Relaxed point defects in In2Si2O7 (C2/m)

Each is one defect in a periodic cell, named by the atoms that it adds and removes. Nearby atoms may have rearranged, and its site needn't be the most stable one. Unless it was free, the lattice is the bulk crystal's, which may come from another functional.

One O vacancy (In16O55Si16, charge +2), loosely relaxed in r2SCAN:
87
Lattice="4.5535 0 9.1895 6.6506 8.6334 0.0044 -6.6506 8.6334 -0.0044" pbc="T T T"
In 0.01 2.636 0.023
In 0.009 14.632 0.023
O 1.444 1.365 0.985
O -1.982 5.676 1.013
O 4.665 5.657 1.001
O 1.34 7.288 0.969
O 1.341 9.979 0.969
O -1.981 11.591 1.013
O 4.666 11.61 1
O 1.443 15.903 0.984
O 0.44 4.302 1.304
O 3.943 8.633 1.272
O 0.44 12.965 1.304
O -3.086 8.633 1.458
Si -4.82 8.634 1.734
Si 1.01 8.634 1.794
Si -2.294 4.314 1.881
Si -2.294 12.952 1.882
O 2.802 4.316 2.3
O -0.524 8.634 2.299
O 2.802 12.948 2.3
Si 1.247 4.315 2.714
Si 1.246 12.952 2.713
Si -2.059 8.634 2.801
Si 3.773 8.634 2.861
O 2.039 8.633 3.137
O -1.487 4.302 3.291
O -4.991 8.634 3.323
O -1.487 12.965 3.291
O 0.939 2.977 3.599
O 0.934 5.676 3.582
O -2.389 7.288 3.627
O 4.161 7.269 3.615
O -2.39 9.98 3.627
O 4.16 9.998 3.615
O 0.933 11.591 3.583
O 0.939 14.291 3.598
In 2.235 1.672 4.636
In -1.078 5.943 4.604
In 5.595 5.998 4.577
In -1.079 11.324 4.604
In 5.594 11.269 4.576
In 2.236 15.596 4.636
In 2.219 6.856 4.744
In 2.218 10.41 4.743
O 3.592 2.971 5.618
O 0.273 7.291 5.598
O 6.919 7.285 5.613
O 0.272 9.975 5.598
O 6.918 9.982 5.612
O 3.592 14.296 5.616
O 3.654 5.661 5.654
O 3.653 11.606 5.654
O 6.038 4.339 5.876
O 2.688 8.633 5.886
O 9.365 8.634 5.898
O 6.038 12.928 5.876
Si 3.32 4.307 6.508
Si -0.018 8.633 6.493
Si 6.628 8.633 6.489
Si 3.32 12.96 6.508
O 1.753 4.395 6.893
O -1.561 8.632 6.906
O 5.068 8.632 6.882
O 1.753 12.874 6.892
Si 6.836 4.327 7.281
Si 3.523 8.633 7.292
Si 10.179 8.633 7.306
Si 6.836 12.94 7.281
O 4.119 4.295 7.913
O 0.82 8.634 7.898
O 7.444 8.634 7.895
O 4.119 12.972 7.913
O -0.148 5.661 8.13
O -0.147 11.606 8.13
O 3.238 1.348 8.177
O 6.564 5.663 8.172
O 3.233 7.291 8.186
O 3.234 9.975 8.187
O 6.565 11.604 8.172
O 3.237 15.918 8.176
In 1.287 6.856 9.041
In 1.287 10.41 9.042
In 4.584 5.943 9.18
In 7.921 6.962 9.154
In 7.922 10.306 9.155
In 4.585 11.325 9.18

One Si vacancy (In16O56Si15, charge -4), loosely relaxed in r2SCAN:
87
Lattice="4.5535 0 9.1895 6.6506 8.6334 0.0044 -6.6506 8.6334 -0.0044" pbc="T T T"
In 0.058 2.61 0.016
In -0.03 11.255 0.008
In -3.506 6.964 0.087
In 3.323 6.985 0.067
In -3.457 10.264 0.097
In 3.324 10.254 0.062
O -2.036 5.634 0.97
O 4.688 5.679 0.989
O 1.289 7.305 1.021
O 1.301 9.935 1.05
O -2.013 11.632 0.976
O 4.643 11.609 0.965
O 1.345 15.641 1.042
O 1.448 1.731 1.128
O -2.7 8.596 1.158
O 0.391 4.39 1.311
O 4.028 8.627 1.316
O 0.393 12.872 1.317
Si -2.307 4.299 1.862
Si -2.278 12.972 1.851
Si 0.887 8.611 1.951
O 2.805 4.447 2.217
O 2.784 12.926 2.293
O -0.625 8.635 2.413
Si 1.266 4.339 2.67
Si 1.226 12.953 2.697
Si -2.351 8.601 2.767
Si 4.598 8.812 2.853
O -4.134 8.577 3.224
O 6.102 9.233 3.172
O -1.487 4.234 3.259
O 1.779 8.583 3.305
O -1.523 13.013 3.286
O -2.299 10.083 3.541
O 3.863 10.166 3.457
O 0.954 5.68 3.569
O -2.244 7.151 3.586
O 4.248 7.378 3.629
O 0.899 11.627 3.606
O 0.947 14.262 3.629
O 1.042 3.074 3.653
In 2.29 1.589 4.445
In 5.66 11.066 4.371
In 2.344 15.608 4.505
In -0.998 5.868 4.603
In 5.615 6.062 4.555
In 2.269 6.976 4.601
In 2.171 10.301 4.646
In -1.054 11.331 4.592
O 3.646 2.928 5.588
O 3.579 5.623 5.579
O 0.291 7.261 5.603
O 6.972 7.311 5.6
O 0.231 9.942 5.59
O 3.558 11.57 5.639
O 3.661 14.275 5.589
O 7.026 10.031 5.692
O 6.02 12.767 5.822
O 6.029 4.412 5.856
O 2.717 8.628 5.894
O 9.325 8.62 5.925
Si 3.316 4.261 6.458
Si -0.036 8.596 6.485
Si 6.68 8.656 6.483
Si 3.324 12.942 6.465
O 1.752 4.17 6.819
O 5.092 8.651 6.825
O 1.757 13.092 6.826
O -1.598 8.575 6.881
Si 6.842 12.837 7.224
Si 6.858 4.372 7.258
Si 3.535 8.629 7.299
Si 10.143 8.613 7.312
O 4.103 4.291 7.881
O 0.783 8.621 7.87
O 4.098 12.934 7.895
O -0.077 5.602 7.977
O 7.395 8.616 7.951
O -0.057 11.606 7.991
O 3.247 7.263 8.127
O 3.212 1.33 8.177
O 6.541 5.675 8.203
O 3.238 9.966 8.17
O 6.541 11.559 8.211
O 3.166 15.892 8.151
In 4.596 14.618 9.148
In 4.502 5.982 9.184

One Si vacancy (In16O56Si15, charge -3, atomic moments summing to 0.8 μB), loosely relaxed in r2SCAN:
87
Lattice="4.5535 0 9.1895 6.6506 8.6334 0.0044 -6.6506 8.6334 -0.0044" pbc="T T T"
In -0.042 5.982 0.01
In -3.352 10.252 0.014
In -0.007 11.269 0.01
In -3.459 6.974 0.054
In 3.319 6.989 0.077
In 3.304 10.247 0.076
O 1.306 15.857 0.939
O 1.406 1.5 1.007
O -2.021 5.64 0.974
O 4.687 5.676 0.989
O 1.28 7.305 1.028
O -2 11.629 0.968
O 4.628 11.62 0.956
O 1.29 9.938 1.056
O -2.744 8.608 1.166
O 0.428 4.312 1.288
O 4 8.627 1.314
O 0.421 12.924 1.302
Si -2.307 4.306 1.868
Si -2.272 12.969 1.852
Si 0.866 8.612 1.954
O 2.807 4.398 2.206
O 2.788 12.964 2.301
O -0.658 8.635 2.379
Si 1.271 4.325 2.678
Si 1.227 12.967 2.705
Si -2.371 8.607 2.774
Si 4.596 8.818 2.84
O 6.104 9.27 3.097
O -4.149 8.585 3.241
O -1.468 4.232 3.252
O 1.751 8.587 3.311
O -1.512 13.015 3.283
O -2.303 10.088 3.546
O 3.862 10.161 3.466
O 1.051 3.025 3.609
O 0.959 5.659 3.564
O -2.252 7.154 3.591
O 4.266 7.387 3.626
O 0.901 11.645 3.605
O 0.939 14.296 3.602
In 5.66 11.061 4.357
In 2.303 1.591 4.496
In 2.339 15.613 4.528
In -1.006 5.866 4.603
In 5.616 6.061 4.563
In 2.276 6.982 4.586
In 2.171 10.306 4.649
In -1.056 11.337 4.588
O 3.644 2.939 5.606
O 3.589 5.633 5.576
O 0.291 7.25 5.607
O 6.98 7.303 5.61
O 0.228 9.956 5.603
O 3.573 11.563 5.646
O 3.633 14.264 5.6
O 7.014 10.023 5.68
O 6.037 12.784 5.828
O 6.045 4.394 5.882
O 2.713 8.626 5.894
O 9.326 8.622 5.945
Si 3.315 4.281 6.46
Si -0.036 8.593 6.473
Si 6.678 8.651 6.485
Si 3.322 12.925 6.477
O 1.757 4.2 6.839
O 5.092 8.634 6.826
O -1.591 8.573 6.896
O 1.759 13.026 6.885
Si 6.844 12.841 7.238
Si 6.854 4.367 7.295
Si 3.54 8.62 7.29
Si 10.148 8.607 7.322
O 0.805 8.625 7.846
O 4.11 4.306 7.882
O 4.117 12.938 7.898
O 7.392 8.618 7.952
O -0.073 5.581 8.053
O 3.236 7.265 8.137
O -0.079 11.626 8.103
O 3.207 1.322 8.188
O 6.541 5.686 8.212
O 3.246 9.963 8.167
O 6.544 11.544 8.199
O 3.161 15.889 8.157
In 4.583 14.635 9.146
In 4.551 2.615 9.179

One In vacancy (In15O56Si16, charge -3), relaxed in r2SCAN:
87
Lattice="4.5535 0 9.1895 6.6506 8.6334 0.0044 -6.6506 8.6334 -0.0044" pbc="T T T"
In 3.313 6.96 0.01
In -3.408 10.295 0.072
O -2.034 5.617 0.976
O 4.671 5.636 1.012
O 1.316 7.249 1.009
O 1.323 9.944 0.977
O -1.946 11.575 1.036
O 1.329 15.94 0.984
O 1.491 1.376 1.146
O -2.793 8.581 1.273
O 3.782 8.613 1.302
O 4.168 11.578 1.278
O 0.525 12.952 1.282
O 0.328 4.329 1.4
Si 1.052 8.61 1.863
Si -5.579 8.671 1.878
Si -2.299 12.921 1.879
Si 4.262 12.99 1.962
O 2.789 4.291 2.252
O 6.159 8.63 2.334
O -0.477 8.644 2.374
O 2.786 13.391 2.568
Si 1.224 4.287 2.689
Si -2.051 8.613 2.705
Si 4.594 8.632 2.703
Si 1.226 13.038 2.745
O -1.513 4.314 3.339
O -4.79 8.546 3.311
O 1.878 8.637 3.273
O -1.498 12.928 3.287
O 0.992 5.633 3.632
O -2.343 7.278 3.579
O 4.26 7.275 3.565
O -2.383 9.961 3.57
O 0.991 11.653 3.585
O 0.781 14.359 3.596
O 0.972 2.981 3.656
O 4.294 9.923 3.67
In 2.276 1.594 4.594
In -0.988 5.98 4.562
In 5.541 5.98 4.624
In 2.276 6.985 4.594
In 2.276 10.294 4.593
In -1.073 11.285 4.605
In 5.625 11.285 4.58
In 2.276 15.523 4.593
O 3.581 2.981 5.53
O 0.257 9.922 5.516
O 3.562 5.633 5.556
O 0.293 7.275 5.622
O 6.895 7.278 5.607
O 6.935 9.961 5.616
O 3.561 11.654 5.601
O 3.773 14.36 5.59
O 6.066 4.313 5.848
O 9.344 8.545 5.875
O 2.674 8.638 5.913
O 6.049 12.927 5.9
Si 3.327 13.039 6.441
Si 3.329 4.286 6.497
Si -0.041 8.632 6.484
Si 6.603 8.613 6.481
O 1.767 13.395 6.616
O 5.029 8.644 6.813
O 1.763 4.291 6.933
O -1.606 8.63 6.854
Si 0.293 12.991 7.223
Si 3.5 8.61 7.324
Si 10.131 8.671 7.309
Si 6.851 12.921 7.307
O 4.225 4.327 7.787
O 0.77 8.615 7.885
O 7.345 8.581 7.913
O 0.39 11.58 7.907
O 4.027 12.953 7.904
O 3.06 1.376 8.039
O -0.119 5.636 8.174
O 6.587 5.617 8.209
O 3.237 7.249 8.176
O 3.229 9.944 8.21
O 6.499 11.576 8.152
O 3.223 15.94 8.203
In 7.961 10.295 9.116
In 4.553 5.773 9.188
In 1.24 6.96 9.176
In 4.553 11.269 9.188
In 4.553 14.62 9.188

One In vacancy (In15O56Si16, charge -2, atomic moments summing to 0.9 μB), loosely relaxed in r2SCAN:
87
Lattice="4.5535 0 9.1895 6.6506 8.6334 0.0044 -6.6506 8.6334 -0.0044" pbc="T T T"
In 3.321 6.964 0.009
In -3.385 10.293 0.052
O -2.017 5.616 0.969
O 4.665 5.635 1.005
O 1.313 7.247 1.013
O 1.319 9.944 0.977
O -1.94 11.573 1.036
O 1.328 15.955 0.975
O 1.51 1.392 1.171
O -2.808 8.59 1.271
O 3.773 8.613 1.31
O 4.201 11.575 1.251
O 0.53 12.955 1.282
O 0.308 4.313 1.405
Si -2.383 4.348 1.944
Si 1.048 8.612 1.868
Si -5.587 8.668 1.888
Si -2.305 12.921 1.87
O 2.769 4.277 2.209
O 6.152 8.635 2.337
O -0.486 8.631 2.361
O 2.799 13.365 2.57
Si 1.232 4.271 2.717
Si -2.059 8.613 2.703
Si 4.588 8.636 2.712
Si 1.23 13.037 2.746
O -1.471 4.322 3.307
O -4.789 8.547 3.313
O 1.873 8.637 3.276
O -1.525 12.935 3.29
O 0.988 5.643 3.605
O -2.349 7.273 3.572
O 4.257 7.274 3.573
O -2.381 9.961 3.567
O 0.978 11.658 3.591
O 0.783 14.358 3.593
O 0.974 2.971 3.669
O 4.286 9.93 3.672
In 2.277 1.586 4.594
In -0.997 5.982 4.569
In 5.549 5.982 4.618
In 2.277 6.991 4.594
In 2.276 10.297 4.594
In -1.069 11.285 4.6
In 5.622 11.285 4.587
In 2.276 15.518 4.593
O 3.578 2.971 5.518
O 0.266 9.929 5.514
O 3.565 5.643 5.582
O 0.296 7.273 5.614
O 6.901 7.273 5.614
O 6.934 9.961 5.619
O 3.574 11.659 5.595
O 3.77 14.358 5.592
O 6.025 4.322 5.878
O 9.342 8.546 5.873
O 2.68 8.637 5.911
O 6.076 12.934 5.896
Si 3.323 13.038 6.44
Si 3.32 4.271 6.47
Si -0.035 8.636 6.475
Si 6.611 8.613 6.483
O 1.754 13.369 6.616
O 5.039 8.632 6.826
O -1.6 8.635 6.851
O 1.783 4.277 6.976
Si 6.937 4.349 7.241
Si 3.504 8.613 7.319
Si 10.14 8.667 7.298
Si 6.857 12.921 7.316
O 4.243 4.312 7.783
O 0.779 8.614 7.876
O 7.361 8.589 7.915
O 0.355 11.576 7.934
O 4.022 12.955 7.905
O 3.042 1.39 8.015
O -0.112 5.635 8.182
O 6.569 5.616 8.217
O 3.24 7.248 8.174
O 3.233 9.944 8.209
O 6.493 11.573 8.151
O 3.225 15.955 8.212
In 7.938 10.291 9.134
In 4.553 5.828 9.188
In 1.232 6.964 9.177
In 4.553 11.275 9.188
In 4.553 14.627 9.188

One interstitial O atom (In16O57Si16, charge -2), relaxed in r2SCAN:
89
Lattice="4.5535 0 9.1895 6.6506 8.6334 0.0044 -6.6506 8.6334 -0.0044" pbc="T T T"
In -0.005 5.994 0
In -3.352 7 0.001
In 3.329 10.275 0.014
O 1.312 1.33 0.985
O -2.019 5.682 0.996
O 4.652 5.68 1.033
O 1.314 7.312 1.04
O 1.338 10.001 0.999
O -1.985 11.616 1.02
O 4.645 11.619 0.996
O 1.326 15.911 1.008
O 0.403 4.333 1.328
O 3.742 8.59 1.266
O -2.896 8.667 1.296
O 0.432 12.964 1.288
Si -2.302 4.327 1.869
Si -5.638 8.626 1.876
Si 1.047 8.665 1.907
Si -2.301 12.964 1.886
O 2.788 4.319 2.294
O 6.107 8.618 2.293
O -0.527 8.692 2.297
O 2.791 12.975 2.291
Si 1.232 4.336 2.718
Si 4.533 8.635 2.686
Si -2.083 8.674 2.709
Si 1.231 12.967 2.702
O -1.477 4.332 3.261
O -4.827 8.631 3.29
O 1.837 8.707 3.327
O -1.505 12.971 3.302
O 0.947 2.981 3.589
O 0.939 5.676 3.6
O -2.378 7.335 3.603
O 4.246 7.298 3.593
O -2.4 10.02 3.584
O 4.263 9.986 3.555
O 0.926 11.617 3.558
O 0.919 14.313 3.573
In 2.278 1.665 4.588
In -1.113 5.954 4.61
In 5.576 5.993 4.618
In 2.254 7.024 4.577
In -1.035 11.343 4.62
In 5.584 11.304 4.592
In 2.25 15.592 4.64
In 2.252 10.435 4.768
O 6.897 7.358 5.54
O 0.186 9.883 5.486
O 3.536 14.175 5.484
O 3.604 3.004 5.59
O 3.581 5.686 5.603
O 0.266 7.234 5.635
O 6.945 10.017 5.612
O 3.792 11.618 5.614
O 6.082 4.381 5.911
O 9.363 8.638 5.917
O 2.682 8.656 5.922
O 6.089 12.984 5.876
Si 3.296 4.338 6.487
Si -0.038 8.61 6.454
Si 6.62 8.666 6.465
O 1.66 11.928 6.487
Si 3.048 12.917 6.527
O 1.743 4.34 6.896
O -1.583 8.646 6.886
O 5.063 8.647 6.879
Si 0.435 13.016 7.25
Si 3.511 8.631 7.315
Si 10.175 8.688 7.328
Si 6.839 12.964 7.298
O 1.822 14.008 7.287
O 4.051 4.311 7.906
O 7.438 8.644 7.864
O 0.769 8.661 7.867
O 4.047 12.915 7.873
O 3.219 1.432 8.141
O -0.129 5.667 8.186
O 6.342 5.682 8.168
O 3.189 7.281 8.17
O 3.241 9.939 8.242
O 6.555 11.616 8.181
O -0.048 11.759 8.296
O 3.294 16.052 8.295
In 7.88 6.865 9.014
In 1.234 10.34 9.14
In 4.598 2.71 9.169
In 4.56 11.306 9.167
In 4.513 14.589 9.158

One interstitial O atom (In16O57Si16, charge -1, atomic moments summing to 0.9 μB), loosely relaxed in r2SCAN:
89
Lattice="4.5535 0 9.1895 6.6506 8.6334 0.0044 -6.6506 8.6334 -0.0044" pbc="T T T"
In -0.034 5.996 0.016
O 1.311 1.34 0.985
O -2.027 5.685 1.005
O 4.646 5.681 1.016
O 1.307 7.311 1.046
O 1.335 10.003 1.004
O -1.989 11.622 1.014
O 4.642 11.621 0.994
O 1.318 15.916 0.998
O 0.403 4.338 1.327
O 3.744 8.613 1.277
O -2.9 8.663 1.301
O 0.427 12.962 1.289
Si -2.306 4.327 1.874
Si -5.631 8.632 1.87
Si 1.032 8.669 1.904
Si -2.299 12.967 1.885
O 2.79 4.338 2.288
O 6.113 8.624 2.289
O -0.533 8.679 2.302
O 2.79 12.96 2.303
Si 1.236 4.338 2.715
Si 4.548 8.632 2.688
Si -2.09 8.668 2.713
Si 1.228 12.964 2.703
O -1.474 4.326 3.263
O -4.822 8.636 3.283
O 1.835 8.686 3.316
O -1.499 12.97 3.3
O 4.272 9.988 3.547
O 0.957 2.98 3.584
O 0.94 5.677 3.599
O -2.381 7.325 3.602
O 4.245 7.297 3.587
O -2.39 10.016 3.592
O 0.934 11.617 3.577
O 0.919 14.309 3.576
In 2.285 1.664 4.594
In -1.086 5.962 4.597
In 5.58 5.998 4.611
In 2.26 7.009 4.595
In -1.039 11.335 4.621
In 5.615 11.3 4.577
In 2.259 15.599 4.613
In 2.295 10.362 4.652
O 0.244 9.948 5.55
O 3.556 14.176 5.471
O 3.611 2.997 5.602
O 3.59 5.681 5.603
O 0.266 7.271 5.615
O 6.907 7.342 5.554
O 6.948 10.011 5.612
O 3.77 11.572 5.581
O 6.068 4.379 5.921
O 9.363 8.633 5.905
O 2.693 8.657 5.912
O 6.075 12.974 5.872
Si 3.298 4.337 6.49
Si -0.031 8.633 6.464
Si 6.622 8.659 6.469
Si 3.174 12.892 6.471
O 1.702 12.026 6.574
O 1.742 4.337 6.891
O -1.584 8.647 6.885
O 5.066 8.649 6.888
O 1.781 13.906 7.2
Si 6.959 4.406 7.31
Si 3.511 8.639 7.313
Si 10.166 8.664 7.318
Si 6.835 12.964 7.293
O 4.06 4.324 7.91
O 7.436 8.642 7.874
O 0.77 8.665 7.879
O 4.064 12.921 7.86
O 3.218 1.393 8.161
O -0.131 5.67 8.176
O 6.365 5.725 8.202
O 3.188 7.288 8.173
O 3.228 9.957 8.227
O 6.544 11.62 8.18
O 3.237 15.984 8.229
O -0.073 11.755 8.305
In 7.837 6.935 9.132
In 4.57 2.703 9.18
In 1.198 7.001 9.185
In 1.223 10.335 9.165
In 7.875 10.292 9.188
In 4.552 11.302 9.171
In 4.519 14.598 9.157

One interstitial Si atom (In16O56Si17, charge +4), loosely relaxed in r2SCAN:
89
Lattice="4.5535 0 9.1895 6.6506 8.6334 0.0044 -6.6506 8.6334 -0.0044" pbc="T T T"
In 0.034 2.685 0.025
In -0.106 5.963 0.049
In 3.33 10.299 0.044
In -0.022 14.538 0.058
In 3.117 6.945 0.305
O 1.388 1.36 0.933
O 4.656 5.653 1.021
O -1.916 11.567 0.981
O -2.083 5.697 1.063
O 1.163 7.332 1.102
O 1.458 10.033 1.051
O 4.582 11.624 1.056
O 1.299 15.89 1.083
O 0.383 4.308 1.349
O -2.887 8.581 1.305
O 0.456 12.877 1.273
O 3.77 8.603 1.381
Si -5.646 8.705 1.839
Si -2.328 4.326 1.918
Si 1.042 8.73 1.94
Si -2.266 12.888 1.871
O 2.81 4.212 2.218
O 6.123 8.84 2.278
O -0.497 9.037 2.284
O 2.745 13.172 2.439
Si 1.281 4.25 2.71
Si -2.014 8.755 2.66
Si 1.119 12.857 2.735
Si 4.599 8.684 2.777
O -1.548 4.353 3.345
O -4.832 8.566 3.255
O 1.839 8.586 3.341
O -1.467 12.899 3.289
In 2.595 15.261 3.293
O -2.129 7.318 3.487
O 0.926 2.925 3.611
O 1.063 5.606 3.599
O -2.48 9.977 3.625
O 0.895 11.528 3.596
O 0.829 14.247 3.587
O 4.399 7.328 3.674
O 4.236 10.014 3.662
In -0.828 5.98 4.519
In 2.238 1.563 4.6
In 5.6 5.919 4.631
In 2.37 6.947 4.629
In 2.217 10.252 4.625
In -1.113 11.265 4.649
In 5.608 11.284 4.602
O 3.651 5.568 5.586
O 0.363 7.252 5.642
O 6.93 9.849 5.6
O 0.213 9.947 5.61
O 3.378 11.735 5.568
O 3.372 14.515 5.557
O 3.554 2.857 5.694
O 6.108 4.323 5.931
O 7.281 7.127 5.935
O 2.719 8.627 5.902
O 5.833 12.982 5.926
O 9.371 8.4 5.965
Si 2.197 15.403 6.415
Si 3.246 4.261 6.491
Si 0.014 8.602 6.49
Si 3.305 13.036 6.46
Si 6.669 8.59 6.593
O 1.655 4.386 6.771
O 5.108 8.341 6.795
O 1.748 13.663 6.928
O -1.543 8.483 6.965
Si 3.565 8.552 7.278
Si 10.236 8.658 7.348
Si 6.777 12.955 7.287
Si 6.824 4.468 7.372
O 4.034 4.264 7.922
O 0.813 8.665 7.896
O 4.019 12.968 7.89
O 3.009 15.772 7.915
O 7.425 8.625 8.017
O 3.177 7.219 8.141
O 6.529 11.579 8.126
O -0.18 5.65 8.197
O 3.348 9.901 8.161
O 0.108 11.724 8.191
O 3.272 1.266 8.29
O 6.406 5.748 8.283
In 1.228 6.964 9.063
In 1.307 10.288 9.174
In 4.599 11.223 9.17

One interstitial Si atom (In16O56Si17, charge +3, atomic moments summing to 0.8 μB), loosely relaxed in r2SCAN:
89
Lattice="4.5535 0 9.1895 6.6506 8.6334 0.0044 -6.6506 8.6334 -0.0044" pbc="T T T"
In 0.021 2.706 0.012
In 3.344 10.319 0.047
In 0.049 11.221 0.001
In -0.104 5.963 0.069
In -0.038 14.537 0.076
In 3.121 6.958 0.278
O 1.383 1.411 0.912
O -2.098 5.606 1.039
O 4.636 5.662 1.027
O -1.938 11.578 0.967
O 1.175 15.995 1.006
O 1.165 7.347 1.1
O 1.484 10.057 1.055
O 4.682 11.564 1.05
O 0.4 4.322 1.344
O -2.866 8.603 1.323
O 0.416 12.867 1.297
O 3.731 8.616 1.393
Si 0.946 0.145 1.828
Si 1.056 8.75 1.932
Si -2.283 12.89 1.871
Si 4.316 12.881 1.93
O 2.797 4.231 2.223
O -0.48 9.112 2.221
O 6.071 8.954 2.265
O 2.743 12.818 2.372
Si 1.269 4.272 2.717
Si -1.969 8.791 2.672
Si 1.146 12.789 2.737
Si 4.567 8.711 2.784
In 2.613 15.316 3.121
O -4.889 8.638 3.228
O -1.544 4.334 3.346
O -1.52 12.891 3.302
O 1.816 8.593 3.353
O 0.922 2.947 3.62
O 1.04 5.622 3.608
O -2.021 7.411 3.552
O -2.471 10.02 3.611
O 0.837 11.487 3.631
O 0.865 14.178 3.586
O 4.41 7.348 3.674
O 4.199 10.022 3.691
In -0.878 5.986 4.541
In 2.241 1.571 4.579
In 5.613 5.907 4.586
In 2.344 6.948 4.633
In 5.608 11.276 4.598
In 2.197 10.252 4.656
In -1.113 11.264 4.666
O 3.647 5.579 5.574
O 6.927 9.837 5.591
O 3.378 11.727 5.586
O 3.477 14.498 5.63
O 3.541 2.868 5.698
O 0.368 7.22 5.685
O 0.194 9.922 5.651
O 6.102 4.336 5.924
O 7.305 7.134 5.928
O 2.725 8.616 5.911
O 5.855 12.96 5.936
O 2.765 17.039 5.927
Si 2.237 15.4 6.363
Si 3.252 4.279 6.487
Si 0.014 8.569 6.526
Si 3.318 13.027 6.482
Si 6.667 8.577 6.584
O 1.669 4.392 6.799
O 5.106 8.302 6.781
O 1.762 13.65 6.898
O -1.531 8.444 7.024
Si 3.571 8.532 7.286
Si 10.238 8.653 7.343
Si 6.786 12.96 7.302
Si 6.845 4.476 7.352
O 4.057 4.278 7.905
O 0.83 8.642 7.921
O 4.02 12.951 7.919
O 2.963 15.787 7.913
O 7.408 8.643 8.014
O 6.545 11.58 8.131
O -0.186 5.647 8.219
O 3.179 7.211 8.165
O 3.372 9.892 8.156
O 0.144 11.725 8.153
O 3.266 1.269 8.265
O 6.419 5.746 8.275
In 1.219 6.957 9.131
In 1.307 10.286 9.166

One interstitial In atom (In17O56Si16, charge +3), loosely relaxed in r2SCAN:
89
Lattice="4.5535 0 9.1895 6.6506 8.6334 0.0044 -6.6506 8.6334 -0.0044" pbc="T T T"
In -0.036 2.674 0.038
In -3.302 7.032 -0.003
In 3.26 6.98 0.003
In 3.291 10.281 0.041
In -0.114 14.684 0.361
O -1.912 11.61 0.931
O 1.337 1.395 1.019
O 1.299 7.277 1
O 1.219 9.964 1.034
O 4.621 11.651 0.971
O 1.388 15.963 1.015
O 4.568 5.68 1.06
O -1.958 5.753 1.079
O -2.861 8.714 1.249
O 0.381 4.364 1.316
O 3.748 8.632 1.305
O 0.419 12.931 1.315
Si -2.314 4.344 1.862
Si 0.999 8.611 1.891
Si -5.598 8.691 1.878
Si -2.286 12.89 1.863
O 2.802 4.028 2.141
O 6.136 8.593 2.249
O 2.785 13.009 2.259
O -0.562 8.342 2.423
Si 1.306 4.23 2.635
Si -2.181 8.703 2.705
Si 4.591 8.672 2.703
Si 1.247 12.964 2.718
O -1.508 4.409 3.287
O 1.808 8.62 3.297
O -4.784 8.705 3.282
O -1.533 12.975 3.29
O 1.195 5.66 3.461
In -0.726 6.343 3.55
O -2.367 10.056 3.55
O 0.894 14.338 3.531
O 0.906 3 3.614
O 4.302 7.341 3.607
O -2.511 7.357 3.619
O 4.294 10.037 3.556
O 0.972 11.639 3.612
In 2.306 10.304 4.547
In 2.254 1.705 4.623
In 5.608 5.999 4.6
In 2.405 6.997 4.584
In -1.045 11.34 4.578
In 5.593 11.394 4.623
In 2.168 15.658 4.571
O 0.14 7.262 5.502
O 0.274 10.007 5.543
O 3.628 2.963 5.614
O 3.627 5.653 5.605
O 6.914 7.344 5.585
O 6.918 10.053 5.644
O 3.618 11.594 5.628
O 3.343 14.262 5.685
O 6.085 4.348 5.867
O 2.633 8.634 5.892
O 9.352 8.658 5.908
O 6.065 13.068 5.935
Si 0.031 8.683 6.404
Si 3.339 4.309 6.484
Si 6.613 8.68 6.48
Si 3.169 12.856 6.545
In -1.544 6.283 6.581
O -1.582 8.5 6.808
O 5.048 8.651 6.871
O 1.798 4.279 6.964
O 1.698 12.655 7.093
Si 6.763 4.258 7.332
Si 3.493 8.659 7.285
Si 10.138 8.677 7.316
Si 6.902 12.906 7.33
O 0.752 8.637 7.844
O 4.163 4.332 7.876
O 7.442 8.634 7.894
O 4.129 13.115 7.857
O -0.118 5.704 8.127
O 3.19 10.017 8.132
O 3.344 15.871 8.119
O 3.231 1.336 8.223
O 6.552 5.634 8.187
O 3.192 7.31 8.164
O -0.257 11.538 8.157
O 6.528 11.608 8.225
In 4.557 5.999 9.102
In 1.207 10.363 9.133
In 4.54 11.312 9.133
